Relaxed surfaces of VMnP (Pnma)

Miller indices refer to the conventional cell with roughly a = 5.9 Å, b = 3.5 Å, c = 7.0 Å. A slab's termination, or an adsorbate's site, needn't be the most stable one. Unless it was free, the lattice is the bulk crystal's, which may come from another functional.

A (210) slab with N added as an adsorbate (16 Mn, 1 N, 16 P and 16 V atoms, net moment 0.1 μB), relaxed in RPBE with the first 26 atoms held:
49
Lattice="7.0848 0 0 0 9.1078 0 0 0 22.5705" pbc="T T F"
P 4.43 0.361 5.983
P 6.197 4.915 5.983
V 5.803 2.517 6.5
V 4.824 7.071 6.5
Mn 4.006 4.531 6.618
Mn 6.621 9.085 6.618
Mn 3.183 2.157 6.701
Mn 0.36 6.711 6.701
P 0.994 1.664 7.013
P 2.548 6.218 7.013
V 1.186 4.123 7.181
V 2.356 8.677 7.181
P 4.457 2.944 8.406
P 6.171 7.498 8.406
V 4.746 0.478 8.51
V 5.881 5.032 8.51
Mn 6.681 2.432 8.764
Mn 3.947 6.986 8.764
Mn 0.481 0.066 8.926
Mn 3.062 4.62 8.926
V 2.311 2.016 9.261
V 1.231 6.57 9.261
P 0.898 4.141 9.556
P 2.644 8.695 9.556
P 6.187 0.992 10.514
P 4.441 5.546 10.514
V 4.765 3.122 10.803
V 5.869 7.675 10.816
Mn 4.011 0.529 11.125
Mn 6.606 5.05 11.131
Mn 0.415 2.679 11.266
Mn 3.126 7.233 11.304
V 2.323 4.659 11.544
V 1.185 0.088 11.573
P 2.622 2.197 11.658
P 0.876 6.739 11.711
V 5.92 1.045 12.891
P 6.117 3.447 12.992
V 4.802 5.636 13.048
P 4.528 8.138 12.957
Mn 3.913 3.048 13.328
Mn 3.081 0.685 13.471
Mn 0.395 5.202 13.502
V 2.302 7.235 13.544
Mn 6.693 7.584 13.467
V 1.284 2.661 13.557
P 0.892 0.269 14.088
P 2.62 4.811 14.071
N 6.129 6.086 14.334

A (210) slab (16 Mn, 16 P and 16 V atoms), relaxed in RPBE with the first 26 atoms held:
48
Lattice="7.0848 0 0 0 9.1078 0 0 0 22.5705" pbc="T T F"
P 4.43 0.361 5.983
P 6.197 4.915 5.983
V 5.803 2.517 6.5
V 4.824 7.071 6.5
Mn 4.006 4.531 6.618
Mn 6.621 9.085 6.618
Mn 3.183 2.157 6.701
Mn 0.36 6.711 6.701
P 0.994 1.664 7.013
P 2.548 6.218 7.013
V 1.186 4.123 7.181
V 2.356 8.677 7.181
P 4.457 2.944 8.406
P 6.171 7.498 8.406
V 4.746 0.478 8.51
V 5.881 5.032 8.51
Mn 6.681 2.432 8.764
Mn 3.947 6.986 8.764
Mn 0.481 0.066 8.926
Mn 3.062 4.62 8.926
V 2.311 2.016 9.261
V 1.231 6.57 9.261
P 0.898 4.141 9.556
P 2.644 8.695 9.556
P 6.187 0.992 10.514
P 4.441 5.546 10.514
V 4.773 3.118 10.81
V 5.854 7.671 10.81
Mn 4.023 0.512 11.144
Mn 6.603 5.065 11.144
Mn 0.405 2.701 11.31
Mn 3.138 7.254 11.308
V 1.204 0.097 11.559
V 2.339 4.652 11.559
P 2.629 2.186 11.663
P 0.913 6.74 11.664
V 5.9 1.006 12.889
V 4.728 5.56 12.889
P 6.089 3.465 13.059
P 4.537 8.018 13.058
Mn 3.901 2.973 13.369
Mn 6.725 7.525 13.373
Mn 3.08 0.597 13.454
Mn 0.465 5.15 13.451
V 1.281 2.612 13.569
V 2.258 7.165 13.57
P 0.888 0.214 14.087
P 2.655 4.768 14.087
